Relaxed structures from a DFT study of the aqueous cleavage of the Si-O bond of SiF3-OSi(OH)3 (a cluster model of SiO2) by HCl; 3 further explicit waters, its parts already together

They can include metastable forms and fragments. Learned potentials proposed many of the starting structures.

The reactants' complex (1 Cl, 3 F, 10 H, 7 O and 2 Si atoms, singlet), relaxed in B3LYP-D4 in a continuum of water:
23
pbc="F F F"
O -0.6 -2.041 -0.631
Si 0.204 -1.727 0.726
O 0.642 -3.08 1.51
O -0.736 -0.756 1.672
O 1.603 -0.945 0.403
Si 2.791 0.084 0.557
F 2.449 1.348 1.448
F 3.386 0.556 -0.831
F 4.006 -0.623 1.302
Cl -0.611 -0.108 -2.983
O 0.712 1.706 -0.825
O -1.375 1.609 0.613
O -2.974 1.065 -1.29
H -0.601 -1.411 -1.403
H -0.03 -3.707 1.82
H -0.516 -0.662 2.613
H 0.401 1.201 -1.616
H -0.508 1.758 0.064
H 1.016 2.565 -1.159
H -1.215 0.752 1.106
H -2.097 1.398 -0.101
H -3.615 0.368 -1.078
H -2.331 0.649 -1.916

The products' complex (1 Cl, 3 F, 10 H, 7 O and 2 Si atoms, singlet), relaxed in B3LYP-D4 in a continuum of water:
23
pbc="F F F"
O -1.96 1.355 1.155
Si -1.109 0.344 2.106
O -1.869 0.45 3.544
O -1.135 -1.192 1.47
O 0.458 0.711 2.3
Si -0.335 0.942 -2.614
F 0.782 1.267 -3.826
F -1.472 0.607 -1.398
F -1.546 1.47 -3.572
Cl 0.607 2.341 -1.329
O 0.639 -1.839 -0.348
O 0.098 -0.681 -2.581
O 2.446 -0.271 0.641
H -1.835 1.237 0.19
H -1.444 0.068 4.326
H -1.997 -1.602 1.29
H 2.825 0.366 0.012
H 1.161 0.393 1.689
H 0.368 -1.423 -1.242
H 0.785 -0.928 -3.222
H 1.429 -1.293 -0.013
H 3.203 -0.667 1.104
H -0.1 -1.656 0.318

An intermediate (1 Cl, 3 F, 10 H, 7 O and 2 Si atoms, singlet), relaxed in B3LYP-D4 in a continuum of water:
23
pbc="F F F"
O -1.023 -1.082 1.837
Si -1.485 -0.092 0.603
O -2.683 0.841 1.202
O -1.989 -0.962 -0.707
O -0.152 0.649 0.121
Si 0.42 1.598 -1.176
F 0.938 2.852 -0.222
F 1.921 0.811 -1.154
F 0.826 2.37 -2.6
Cl -1.7 2.589 -1.39
O -0.217 0.189 -2.358
O 2.542 -1.433 0.147
O 1.472 -1.539 2.357
H -1.678 -1.562 2.367
H -2.94 1.585 0.63
H -2.915 -1.228 -0.812
H -0.97 -0.347 -1.997
H -0.459 0.482 -3.253
H 3.511 -1.464 0.197
H 1.806 -0.83 2.934
H 1.975 -1.469 1.392
H 2.316 -0.592 -0.319
H 0.484 -1.365 2.203

An intermediate (1 Cl, 3 F, 10 H, 7 O and 2 Si atoms, singlet), relaxed in B3LYP-D4 in a continuum of water:
23
pbc="F F F"
O -2.539 -0.653 -1.219
Si -1.689 -0.52 0.155
O -2.58 0.079 1.374
O -1.073 -1.937 0.679
O -0.385 0.493 -0.104
Si 0.871 0.578 -1.532
F 1.988 0.64 -2.754
F 1.203 2.118 -1.009
F 0.462 -1.002 -1.831
Cl -0.763 1.32 -2.892
O 2.146 -0.042 -0.357
O 1.65 -2.094 1.04
O -0.072 2.286 1.63
H -2.212 -0.138 -1.985
H -3.198 0.807 1.208
H -1.647 -2.597 1.098
H 1.966 -0.893 0.212
H 2.577 0.624 0.205
H 2.015 -2.897 0.636
H 0.671 -2.18 0.963
H 0.178 1.912 2.491
H -0.24 1.241 0.618
H 0.671 2.857 1.373

An intermediate (1 Cl, 3 F, 10 H, 7 O and 2 Si atoms, singlet), relaxed in B3LYP-D4 in a continuum of water:
23
pbc="F F F"
O -2.393 -0.248 -2.378
Si -1.038 -0.293 -1.479
O -0.324 -1.747 -1.492
O 0.095 0.759 -2.071
O -1.477 0.113 0.024
Si -1.384 1.067 1.331
F -2.678 1.436 2.222
F 0.061 1.393 2
F -1.421 2.506 0.516
Cl 0.604 -2.595 1.327
O -1.374 -0.565 2.347
O 2.582 0.544 -1.334
O 2.401 -0.078 1.034
H -2.354 -0.475 -3.32
H -0.005 -2.11 -0.628
H -0.16 1.676 -2.262
H 1.884 -0.92 1.124
H -0.72 -1.272 2.049
H -1.307 -0.498 3.316
H 3.012 -0.173 -1.834
H 1.636 0.637 -1.684
H 2.511 0.247 -0.278
H 1.85 0.597 1.471
